Relaxed structures from a DFT study of Se on C's site at the coherent twin boundary on (111) in C (Fd-3m)

They can include metastable forms and reference structures, such as a clean host or a free molecule. Learned potentials proposed many of the starting structures, and made any amorphous part.

A guest at one site (C431Se), relaxed in r2SCAN:
432
Lattice="7.5515 -4.3599 0 0 8.7197 0 0 0 37.0507" pbc="T T T"
C 3.813 -2.157 1.478
C 6.33 -2.155 1.476
C 0.04 0.022 1.48
C 2.564 0.024 1.466
C 5.075 0.023 1.478
C 1.304 2.207 1.466
C 3.831 2.212 1.452
C 6.336 2.202 1.479
C 0.038 4.38 1.478
C 2.558 4.383 1.478
C 5.075 4.385 1.479
C 1.299 6.559 1.476
C 2.587 1.493 1.945
C 5.069 -2.881 1.991
C 1.302 -0.709 1.983
C 3.816 -0.704 1.99
C 6.33 -0.704 1.994
C 0.038 1.481 1.983
C 5.082 1.479 1.986
C 1.299 3.656 1.99
C 3.822 3.66 1.986
C 6.334 3.656 1.999
C 0.04 5.83 1.991
C 2.555 5.833 1.994
C 2.6 1.5 3.447
C 5.063 -2.878 3.531
C 1.312 -0.703 3.515
C 3.817 -0.703 3.532
C 6.327 -0.706 3.54
C 0.047 1.487 3.516
C 5.081 1.476 3.532
C 1.3 3.656 3.532
C 3.819 3.662 3.532
C 6.328 3.653 3.549
C 0.04 5.823 3.531
C 2.553 5.832 3.54
C 1.368 0.789 3.938
C 6.317 -3.602 4.043
C 2.553 -1.435 4.047
C 3.832 0.756 4.028
C 0.034 2.928 4.047
C 2.571 2.94 4.028
C 0.039 7.271 4.043
C 5.065 -1.43 4.058
C 6.328 0.743 4.058
C 5.07 2.927 4.06
C 1.295 5.1 4.058
C 3.808 5.108 4.058
C 1.558 0.899 5.346
C 6.189 -3.544 5.575
C 2.537 -1.436 5.594
C 5.038 -1.422 5.616
C 3.836 0.748 5.591
C 6.31 0.718 5.618
C 0.025 2.914 5.594
C 2.566 2.948 5.591
C 5.057 2.919 5.615
C 1.288 5.073 5.616
C 3.777 5.105 5.618
C 0.026 7.131 5.575
C 3.779 -2.166 6.131
C 6.282 -2.144 6.135
C 2.589 0.041 6.062
C 5.053 0.01 6.126
C 1.33 2.221 6.062
C 3.799 2.193 6.125
C 6.295 2.161 6.144
C 0.014 4.355 6.131
C 2.536 4.37 6.126
C 5.019 4.37 6.144
C 1.284 6.512 6.135
Se 0.155 0.089 6.26
C 6.257 -2.201 7.708
C 2.452 0.002 7.665
C 5.003 -0.016 7.682
C 7.528 -0.026 7.686
C 1.228 2.122 7.665
C 6.257 2.148 7.718
C 3.751 2.165 7.681
C 2.488 4.34 7.682
C 4.989 4.344 7.718
C 1.223 6.519 7.708
C 3.742 6.532 7.686
C 7.394 4.268 8.034
C 3.728 -0.74 8.195
C 6.259 -0.748 8.211
C 2.479 1.431 8.196
C 4.999 1.423 8.212
C 7.518 1.423 8.221
C 1.223 3.598 8.195
C 3.732 3.617 8.212
C 2.482 5.794 8.211
C 4.992 5.798 8.221
C 7.487 -2.943 8.301
C 6.185 3.571 8.34
C 1.195 7.954 8.301
C 7.503 -2.918 9.837
C 3.733 -0.749 9.778
C 6.253 -0.747 9.786
C 2.472 1.427 9.78
C 4.99 1.422 9.789
C 7.512 1.428 9.795
C 1.219 3.606 9.778
C 3.727 3.609 9.789
C 2.48 5.788 9.786
C 4.993 5.791 9.795
C 1.225 7.956 9.837
C 6.202 3.58 9.869
C 6.247 -2.197 10.323
C 2.481 -0.023 10.314
C 4.991 -0.025 10.3
C 7.513 -0.025 10.303
C 6.241 2.139 10.337
C 1.22 2.159 10.314
C 3.731 2.153 10.301
C 2.474 4.335 10.3
C 4.973 4.335 10.337
C 1.222 6.508 10.323
C 3.735 6.518 10.303
C 7.499 4.329 10.353
C 4.996 -0.024 11.847
C 7.515 -0.024 11.848
C 3.737 2.157 11.846
C 2.478 4.338 11.847
C 3.737 6.52 11.848
C 6.251 -2.198 11.857
C 2.484 -0.02 11.852
C 6.253 2.145 11.864
C 1.226 2.16 11.852
C 4.985 4.342 11.864
C 7.511 4.336 11.872
C 1.223 6.511 11.857
C 4.995 -1.473 12.365
C 7.516 -1.474 12.364
C 1.225 0.707 12.369
C 3.741 0.706 12.363
C 6.256 0.699 12.368
C 2.482 2.886 12.363
C 4.994 2.883 12.368
C 7.514 2.88 12.373
C 1.222 5.062 12.365
C 3.734 5.068 12.368
C 6.251 5.067 12.373
C 2.482 7.245 12.364
C 5 -1.471 13.903
C 7.52 -1.472 13.902
C 1.228 0.709 13.904
C 3.745 0.708 13.902
C 6.261 0.703 13.905
C 2.486 2.888 13.902
C 5 2.886 13.904
C 7.519 2.885 13.906
C 1.226 5.065 13.903
C 3.74 5.069 13.905
C 6.258 5.069 13.906
C 2.485 7.248 13.902
C 7.521 -2.924 14.416
C 3.745 -0.744 14.415
C 6.262 -0.746 14.416
C 2.488 1.436 14.415
C 5.004 1.434 14.416
C 7.521 1.432 14.417
C 1.228 3.614 14.415
C 3.744 3.616 14.416
C 6.261 3.614 14.416
C 2.485 5.795 14.416
C 5.001 5.796 14.417
C 1.228 7.975 14.416
C 7.525 -2.922 15.953
C 3.749 -0.742 15.953
C 6.267 -0.743 15.953
C 2.492 1.438 15.953
C 5.008 1.437 15.953
C 7.525 1.436 15.954
C 1.233 3.617 15.953
C 3.749 3.618 15.953
C 6.266 3.617 15.953
C 2.49 5.798 15.953
C 5.007 5.798 15.954
C 1.233 7.977 15.953
C 6.268 -2.195 16.465
C 2.493 -0.014 16.465
C 5.01 -0.015 16.465
C 7.527 -0.015 16.465
C 1.234 2.165 16.465
C 3.751 2.165 16.465
C 6.268 2.165 16.465
C 2.492 4.345 16.465
C 5.009 4.345 16.465
C 7.527 4.345 16.465
C 1.233 6.525 16.465
C 3.75 6.525 16.465
C 6.273 -2.192 18.003
C 2.497 -0.012 18.002
C 5.014 -0.012 18.002
C 7.531 -0.012 18.003
C 1.239 2.168 18.002
C 3.756 2.168 18.002
C 6.273 2.168 18.002
C 2.497 4.348 18.002
C 5.014 4.348 18.002
C 7.531 4.348 18.002
C 1.238 6.528 18.003
C 3.755 6.528 18.003
C 5.016 -1.465 18.515
C 7.533 -1.465 18.515
C 1.24 0.715 18.514
C 3.757 0.715 18.515
C 6.274 0.715 18.515
C 2.499 2.895 18.515
C 5.016 2.895 18.515
C 7.533 2.895 18.514
C 1.24 5.075 18.515
C 3.757 5.075 18.515
C 6.274 5.075 18.514
C 2.498 7.255 18.515
C 5.02 -1.462 20.052
C 7.538 -1.462 20.052
C 1.245 0.718 20.052
C 3.762 0.718 20.052
C 6.279 0.718 20.052
C 2.503 2.898 20.052
C 5.021 2.898 20.052
C 7.538 2.898 20.052
C 1.245 5.078 20.052
C 3.762 5.078 20.052
C 6.279 5.078 20.052
C 2.503 7.258 20.052
C 7.539 -2.914 20.564
C 3.763 -0.734 20.564
C 6.281 -0.734 20.564
C 2.505 1.446 20.564
C 5.022 1.446 20.564
C 7.539 1.446 20.564
C 1.246 3.626 20.564
C 3.763 3.626 20.564
C 6.281 3.626 20.564
C 2.505 5.806 20.564
C 5.022 5.806 20.564
C 1.246 7.985 20.564
C 7.544 -2.911 22.101
C 3.768 -0.732 22.101
C 6.285 -0.732 22.101
C 2.51 1.448 22.101
C 5.027 1.448 22.101
C 7.544 1.448 22.101
C 1.251 3.628 22.101
C 3.768 3.628 22.101
C 6.285 3.628 22.101
C 2.51 5.808 22.101
C 5.027 5.808 22.101
C 1.251 7.988 22.101
C 6.287 -2.184 22.613
C 2.511 -0.004 22.613
C 5.028 -0.004 22.613
C 7.545 -0.004 22.613
C 1.252 2.176 22.613
C 3.77 2.176 22.613
C 6.287 2.176 22.613
C 2.511 4.356 22.613
C 5.028 4.356 22.613
C 7.545 4.356 22.613
C 1.252 6.536 22.613
C 3.77 6.536 22.613
C 6.292 -2.181 24.15
C 2.516 -0.001 24.15
C 5.033 -0.001 24.15
C 7.55 -0.001 24.15
C 1.257 2.179 24.15
C 3.774 2.179 24.15
C 6.292 2.179 24.15
C 2.516 4.359 24.15
C 5.033 4.359 24.15
C 7.55 4.359 24.15
C 1.257 6.539 24.15
C 3.774 6.539 24.15
C 6.293 -3.634 24.662
C 2.517 -1.454 24.662
C 5.034 -1.454 24.662
C 1.259 0.726 24.662
C 3.776 0.726 24.662
C 6.293 0.726 24.662
C 0 2.906 24.662
C 2.517 2.906 24.662
C 5.034 2.906 24.662
C 1.259 5.086 24.662
C 3.776 5.086 24.662
C 0 7.266 24.662
C 6.298 -3.631 26.198
C 2.522 -1.451 26.198
C 5.039 -1.451 26.198
C 1.263 0.729 26.198
C 3.781 0.729 26.198
C 6.298 0.729 26.198
C 0.005 2.909 26.198
C 2.522 2.909 26.198
C 5.039 2.909 26.198
C 1.263 5.089 26.198
C 3.781 5.089 26.198
C 0.005 7.269 26.198
C 5.041 -2.903 26.714
C 1.265 -0.723 26.714
C 3.782 -0.723 26.714
C 6.299 -0.723 26.714
C 0.006 1.456 26.714
C 2.524 1.456 26.714
C 5.041 1.456 26.714
C 1.265 3.636 26.714
C 3.782 3.636 26.714
C 6.299 3.636 26.714
C 0.006 5.816 26.714
C 2.523 5.816 26.714
C 5.046 -2.9 28.275
C 1.27 -0.72 28.275
C 3.788 -0.72 28.275
C 6.305 -0.72 28.275
C 0.012 1.46 28.275
C 2.529 1.46 28.275
C 5.046 1.46 28.275
C 1.27 3.64 28.275
C 3.788 3.64 28.275
C 6.305 3.64 28.275
C 0.012 5.819 28.275
C 2.529 5.819 28.275
C 6.306 -3.626 28.791
C 2.53 -1.446 28.791
C 5.048 -1.446 28.791
C 1.272 0.734 28.791
C 3.789 0.734 28.791
C 6.306 0.734 28.791
C 0.013 2.914 28.791
C 2.53 2.914 28.791
C 5.048 2.914 28.791
C 1.272 5.094 28.791
C 3.789 5.094 28.791
C 0.013 7.274 28.791
C 6.311 -3.623 30.327
C 2.535 -1.443 30.327
C 5.052 -1.443 30.327
C 1.277 0.737 30.327
C 3.794 0.737 30.327
C 6.311 0.737 30.327
C 0.018 2.917 30.327
C 2.535 2.917 30.327
C 5.052 2.917 30.327
C 1.277 5.096 30.327
C 3.794 5.096 30.327
C 0.018 7.276 30.327
C 3.795 -2.169 30.839
C 6.312 -2.169 30.839
C 0.02 0.011 30.839
C 2.537 0.011 30.839
C 5.054 0.011 30.839
C 1.278 2.191 30.839
C 3.795 2.191 30.839
C 6.313 2.191 30.839
C 0.019 4.371 30.839
C 2.537 4.371 30.839
C 5.054 4.371 30.839
C 1.278 6.551 30.839
C 3.8 -2.167 32.376
C 6.317 -2.166 32.377
C 0.025 0.014 32.376
C 2.541 0.013 32.376
C 5.059 0.013 32.376
C 1.283 2.193 32.376
C 3.8 2.193 32.376
C 6.317 2.194 32.376
C 0.024 4.373 32.376
C 2.541 4.373 32.376
C 5.059 4.374 32.376
C 1.283 6.553 32.377
C 5.06 -2.892 32.889
C 1.284 -0.712 32.889
C 3.801 -0.713 32.888
C 6.318 -0.712 32.889
C 0.026 1.468 32.889
C 2.543 1.468 32.889
C 5.06 1.468 32.888
C 1.284 3.648 32.888
C 3.802 3.648 32.888
C 6.319 3.648 32.888
C 0.026 5.827 32.889
C 2.543 5.827 32.889
C 5.065 -2.889 34.426
C 1.289 -0.71 34.426
C 3.806 -0.71 34.425
C 6.323 -0.709 34.426
C 0.03 1.47 34.426
C 2.548 1.47 34.426
C 5.066 1.471 34.425
C 1.289 3.65 34.425
C 3.807 3.651 34.425
C 6.325 3.651 34.424
C 0.03 5.83 34.426
C 2.547 5.83 34.426
C 6.325 -3.615 34.938
C 2.549 -1.437 34.938
C 5.065 -1.435 34.939
C 1.29 0.744 34.939
C 3.808 0.744 34.937
C 6.325 0.745 34.939
C 0.031 2.925 34.938
C 2.549 2.925 34.937
C 5.069 2.926 34.935
C 1.29 5.104 34.939
C 3.808 5.104 34.939
C 0.032 7.284 34.938
C 6.329 -3.612 36.477
C 2.553 -1.434 36.474
C 5.069 -1.433 36.476
C 1.294 0.747 36.476
C 3.814 0.748 36.472
C 6.329 0.747 36.477
C 0.035 2.927 36.474
C 2.555 2.929 36.472
C 5.075 2.93 36.469
C 1.294 5.105 36.476
C 3.812 5.107 36.477
C 0.037 7.286 36.477
C 3.811 -2.16 36.989
C 6.328 -2.158 36.988
C 0.036 0.02 36.99
C 2.556 0.019 36.984
C 5.072 0.021 36.989
C 1.295 2.203 36.984
C 3.823 2.207 36.976
C 6.332 2.202 36.989
C 0.036 4.379 36.989
C 2.554 4.381 36.989
C 5.074 4.382 36.989
C 1.295 6.558 36.988

A guest at one site (C431Se), relaxed in r2SCAN:
432
Lattice="7.5515 -4.3599 0 0 8.7197 0 0 0 37.0507" pbc="T T T"
C 3.789 -2.186 1.485
C 6.306 -2.188 1.482
C 0.013 -0.007 1.488
C 2.536 -0.006 1.481
C 5.049 -0.008 1.484
C 1.278 2.174 1.478
C 3.799 2.179 1.47
C 6.308 2.168 1.478
C 0.014 4.342 1.471
C 2.532 4.353 1.484
C 5.048 4.354 1.483
C 1.274 6.528 1.481
C 5.046 -2.912 1.997
C 1.274 -0.735 1.997
C 3.79 -0.734 2
C 6.305 -0.739 1.995
C 0.014 1.449 1.996
C 5.052 1.446 1.993
C 2.551 1.457 1.974
C 1.274 3.623 1.993
C 3.794 3.63 1.995
C 6.305 3.624 1.997
C 0.015 5.785 1.975
C 2.531 5.805 2
C 5.044 -2.911 3.537
C 1.277 -0.736 3.535
C 3.789 -0.732 3.544
C 6.3 -0.741 3.539
C 5.052 1.443 3.536
C 0.02 1.459 3.537
C 2.563 1.465 3.494
C 1.277 3.625 3.536
C 3.793 3.635 3.539
C 6.299 3.615 3.538
C 0.013 5.77 3.497
C 2.53 5.805 3.544
C 3.803 0.725 4.048
C 6.3 0.7 4.049
C 1.318 0.772 4
C 7.543 2.836 4.004
C 2.545 2.916 4.047
C 1.274 5.065 4.049
C 6.302 -3.637 4.051
C 2.526 -1.458 4.056
C 5.043 -1.462 4.062
C 0.012 2.904 4.058
C 5.043 2.899 4.058
C 3.789 5.085 4.062
C 1.49 0.935 5.452
C 7.487 2.61 5.462
C 6.219 -3.589 5.585
C 5.027 -1.454 5.618
C 2.505 -1.446 5.6
C 3.826 0.733 5.603
C 6.279 0.674 5.614
C 0.009 2.908 5.607
C 2.556 2.945 5.613
C 5.038 2.898 5.608
C 1.278 5.04 5.605
C 3.773 5.094 5.618
C 3.768 -2.175 6.132
C 6.288 -2.172 6.139
C 2.569 0.04 6.102
C 5.039 -0.02 6.128
C 6.26 2.105 6.106
C 1.308 2.245 6.103
C 3.792 2.187 6.131
C 0.002 4.342 6.131
C 2.537 4.365 6.129
C 5.025 4.36 6.14
C 1.251 6.476 6.104
Se 0.214 -0.12 6.226
C 6.272 -2.171 7.704
C 2.491 0.024 7.684
C 5.02 0.002 7.683
C 7.54 -0.003 7.685
C 1.256 2.188 7.691
C 3.77 2.189 7.685
C 6.281 2.174 7.693
C 2.506 4.368 7.683
C 5.014 4.371 7.705
C 1.224 6.546 7.686
C 3.753 6.551 7.684
C 7.452 4.41 8.012
C 3.754 -0.716 8.203
C 6.274 -0.72 8.209
C 2.507 1.467 8.209
C 5.022 1.455 8.206
C 7.532 1.452 8.21
C 1.248 3.638 8.206
C 3.759 3.643 8.209
C 2.495 5.823 8.203
C 5.011 5.824 8.215
C 7.513 -2.87 8.294
C 6.237 3.641 8.296
C 1.231 8.006 8.287
C 7.537 -2.869 9.837
C 3.759 -0.72 9.78
C 6.275 -0.716 9.784
C 2.5 1.46 9.786
C 5.016 1.455 9.783
C 7.534 1.46 9.787
C 1.245 3.643 9.783
C 3.756 3.639 9.784
C 6.249 3.621 9.838
C 2.501 5.82 9.78
C 5.018 5.82 9.787
C 1.255 7.992 9.832
C 6.272 -2.164 10.32
C 2.507 0.007 10.315
C 5.017 0.006 10.299
C 7.536 0.008 10.3
C 1.249 2.197 10.32
C 3.758 2.185 10.3
C 6.27 2.175 10.321
C 2.501 4.368 10.299
C 5.007 4.365 10.321
C 7.532 4.368 10.341
C 1.245 6.54 10.315
C 3.759 6.547 10.299
C 5.019 0.005 11.844
C 7.537 0.005 11.844
C 3.762 2.186 11.844
C 2.502 4.367 11.844
C 3.76 6.546 11.844
C 6.273 -2.169 11.853
C 2.507 0.008 11.851
C 1.25 2.191 11.854
C 6.277 2.177 11.855
C 5.013 4.368 11.854
C 7.535 4.367 11.864
C 1.244 6.54 11.851
C 5.017 -1.446 12.361
C 7.538 -1.446 12.362
C 1.247 0.735 12.366
C 3.763 0.733 12.361
C 6.278 0.728 12.362
C 2.506 2.914 12.362
C 5.018 2.911 12.362
C 7.537 2.909 12.366
C 1.244 5.09 12.361
C 3.759 5.094 12.362
C 6.275 5.094 12.367
C 2.504 7.272 12.36
C 5.02 -1.447 13.9
C 7.539 -1.448 13.9
C 1.248 0.733 13.901
C 3.765 0.732 13.9
C 6.28 0.729 13.9
C 2.507 2.913 13.9
C 5.021 2.911 13.9
C 7.539 2.909 13.901
C 1.246 5.09 13.9
C 3.761 5.093 13.9
C 6.278 5.093 13.902
C 2.505 7.271 13.899
C 7.539 -2.901 14.412
C 3.763 -0.721 14.412
C 6.28 -0.723 14.413
C 2.507 1.459 14.413
C 5.023 1.457 14.413
C 7.539 1.456 14.413
C 1.247 3.638 14.413
C 3.764 3.639 14.413
C 6.28 3.638 14.413
C 2.504 5.818 14.412
C 5.021 5.819 14.413
C 1.247 7.997 14.412
C 7.541 -2.902 15.95
C 3.765 -0.722 15.95
C 6.282 -0.723 15.951
C 2.508 1.458 15.95
C 5.024 1.457 15.95
C 7.541 1.456 15.951
C 1.249 3.637 15.95
C 3.766 3.637 15.951
C 6.282 3.637 15.95
C 2.506 5.817 15.95
C 5.023 5.817 15.951
C 1.249 7.997 15.95
C 6.283 -2.176 16.463
C 2.507 0.004 16.463
C 5.025 0.003 16.463
C 7.542 0.003 16.463
C 1.249 2.184 16.463
C 3.766 2.184 16.463
C 6.283 2.183 16.463
C 2.507 4.364 16.463
C 5.025 4.364 16.463
C 7.542 4.363 16.462
C 1.249 6.543 16.463
C 3.766 6.544 16.463
C 6.285 -2.177 18.001
C 2.509 0.003 18.001
C 5.026 0.003 18.001
C 7.544 0.003 18.001
C 1.251 2.183 18.001
C 3.768 2.183 18.001
C 6.285 2.183 18.001
C 2.509 4.363 18.001
C 5.026 4.363 18.001
C 7.544 4.363 18
C 1.251 6.543 18.001
C 3.768 6.543 18.001
C 5.027 -1.451 18.513
C 7.544 -1.451 18.513
C 1.251 0.729 18.513
C 3.768 0.729 18.513
C 6.286 0.729 18.513
C 2.51 2.909 18.513
C 5.027 2.909 18.513
C 7.544 2.909 18.513
C 1.251 5.089 18.513
C 3.768 5.089 18.513
C 6.286 5.089 18.513
C 2.51 7.269 18.513
C 5.029 -1.452 20.051
C 7.546 -1.452 20.051
C 1.253 0.728 20.051
C 3.77 0.728 20.051
C 6.287 0.728 20.051
C 2.512 2.908 20.051
C 5.029 2.908 20.051
C 7.546 2.908 20.051
C 1.253 5.088 20.051
C 3.77 5.088 20.051
C 6.287 5.088 20.051
C 2.512 7.268 20.051
C 7.546 -2.905 20.563
C 3.771 -0.725 20.563
C 6.288 -0.725 20.563
C 2.512 1.455 20.563
C 5.029 1.455 20.563
C 7.546 1.455 20.563
C 1.254 3.635 20.563
C 3.771 3.635 20.563
C 6.288 3.635 20.563
C 2.512 5.815 20.563
C 5.029 5.815 20.563
C 1.254 7.995 20.563
C 7.548 -2.906 22.101
C 3.773 -0.726 22.101
C 6.29 -0.726 22.101
C 2.514 1.454 22.101
C 5.031 1.454 22.101
C 7.548 1.454 22.101
C 1.255 3.634 22.101
C 3.773 3.634 22.101
C 6.29 3.634 22.101
C 2.514 5.814 22.101
C 5.031 5.814 22.101
C 1.255 7.994 22.101
C 6.29 -2.18 22.613
C 2.515 0 22.613
C 5.032 0 22.613
C 7.549 0 22.613
C 1.256 2.18 22.613
C 3.773 2.18 22.613
C 6.29 2.18 22.613
C 2.515 4.36 22.613
C 5.032 4.36 22.613
C 7.549 4.36 22.613
C 1.256 6.54 22.613
C 3.773 6.54 22.613
C 6.292 -2.18 24.151
C 2.516 0 24.151
C 5.033 0 24.151
C 7.551 0 24.151
C 1.258 2.179 24.151
C 3.775 2.179 24.151
C 6.292 2.179 24.151
C 2.516 4.359 24.151
C 5.033 4.359 24.151
C 7.551 4.359 24.151
C 1.258 6.539 24.151
C 3.775 6.539 24.151
C 5.034 -1.454 24.663
C 1.258 0.726 24.663
C 3.775 0.726 24.663
C 6.293 0.726 24.663
C 0 2.906 24.663
C 2.517 2.906 24.663
C 5.034 2.906 24.663
C 1.258 5.086 24.663
C 3.775 5.086 24.663
C 6.293 5.086 24.663
C 0 7.266 24.663
C 2.517 7.266 24.663
C 6.294 -3.635 26.2
C 2.519 -1.455 26.2
C 5.036 -1.455 26.2
C 1.26 0.725 26.2
C 3.777 0.725 26.2
C 6.294 0.725 26.2
C 0.002 2.905 26.2
C 2.519 2.905 26.2
C 5.036 2.905 26.2
C 1.26 5.085 26.2
C 3.777 5.085 26.2
C 0.002 7.265 26.2
C 5.036 -2.908 26.716
C 1.261 -0.728 26.716
C 3.778 -0.728 26.716
C 6.295 -0.728 26.716
C 0.002 1.451 26.716
C 2.519 1.451 26.716
C 5.036 1.451 26.716
C 1.261 3.631 26.716
C 3.778 3.631 26.716
C 6.295 3.631 26.716
C 0.002 5.811 26.716
C 2.519 5.811 26.716
C 5.039 -2.909 28.278
C 1.263 -0.729 28.278
C 3.78 -0.729 28.278
C 6.297 -0.729 28.278
C 0.004 1.451 28.278
C 2.521 1.451 28.278
C 5.039 1.451 28.278
C 1.263 3.63 28.278
C 3.78 3.63 28.278
C 6.297 3.63 28.278
C 0.004 5.81 28.278
C 2.521 5.81 28.278
C 6.298 -3.636 28.794
C 2.522 -1.456 28.794
C 5.039 -1.456 28.794
C 1.263 0.724 28.794
C 3.78 0.724 28.794
C 6.298 0.724 28.794
C 0.005 2.904 28.794
C 2.522 2.904 28.794
C 5.039 2.904 28.794
C 1.263 5.083 28.794
C 3.78 5.083 28.794
C 0.005 7.263 28.794
C 6.3 -3.637 30.33
C 2.524 -1.457 30.33
C 5.041 -1.457 30.33
C 1.265 0.723 30.33
C 3.782 0.723 30.33
C 6.299 0.723 30.33
C 0.007 2.903 30.33
C 2.524 2.903 30.33
C 5.041 2.903 30.33
C 1.265 5.083 30.33
C 3.782 5.083 30.33
C 0.007 7.263 30.33
C 3.783 -2.184 30.843
C 6.3 -2.184 30.843
C 0.007 -0.004 30.843
C 2.524 -0.004 30.843
C 5.041 -0.004 30.843
C 1.266 2.176 30.843
C 3.783 2.176 30.843
C 6.3 2.176 30.843
C 0.007 4.356 30.843
C 2.524 4.356 30.843
C 5.041 4.356 30.843
C 1.266 6.536 30.843
C 3.785 -2.185 32.381
C 6.302 -2.185 32.38
C 0.009 -0.005 32.38
C 2.526 -0.005 32.381
C 5.043 -0.005 32.38
C 1.267 2.175 32.38
C 3.785 2.175 32.381
C 6.302 2.175 32.38
C 0.009 4.355 32.381
C 2.526 4.355 32.38
C 5.043 4.355 32.38
C 1.268 6.535 32.381
C 5.044 -2.912 32.893
C 1.268 -0.732 32.893
C 3.785 -0.732 32.893
C 6.302 -0.732 32.893
C 0.01 1.448 32.892
C 2.527 1.448 32.893
C 5.044 1.448 32.893
C 1.268 3.628 32.893
C 3.785 3.628 32.893
C 6.303 3.628 32.892
C 0.009 5.808 32.893
C 2.527 5.808 32.893
C 5.045 -2.912 34.431
C 1.27 -0.733 34.431
C 3.787 -0.733 34.431
C 6.304 -0.733 34.43
C 0.011 1.447 34.43
C 2.528 1.447 34.431
C 5.046 1.448 34.43
C 1.27 3.627 34.43
C 3.787 3.628 34.43
C 6.305 3.628 34.43
C 0.011 5.807 34.431
C 2.528 5.807 34.431
C 6.305 -3.64 34.943
C 2.529 -1.46 34.943
C 5.046 -1.46 34.944
C 1.27 0.72 34.944
C 3.788 0.721 34.943
C 6.304 0.72 34.943
C 0.011 2.899 34.941
C 2.529 2.901 34.943
C 5.047 2.902 34.941
C 1.27 5.08 34.943
C 3.787 5.081 34.944
C 0.012 7.261 34.944
C 6.306 -3.64 36.482
C 2.531 -1.46 36.481
C 5.047 -1.46 36.482
C 1.272 0.719 36.483
C 3.79 0.72 36.481
C 6.306 0.718 36.48
C 0.013 2.897 36.477
C 2.532 2.901 36.48
C 5.05 2.901 36.477
C 1.272 5.078 36.481
C 3.789 5.08 36.482
C 0.014 7.26 36.483
C 3.788 -2.187 36.996
C 6.306 -2.188 36.994
C 0.013 -0.007 36.997
C 2.532 -0.008 36.994
C 5.048 -0.008 36.995
C 1.273 2.173 36.992
C 3.795 2.177 36.988
C 6.307 2.173 36.992
C 0.013 4.347 36.989
C 2.531 4.353 36.995
C 5.048 4.354 36.994
C 1.273 6.532 36.994
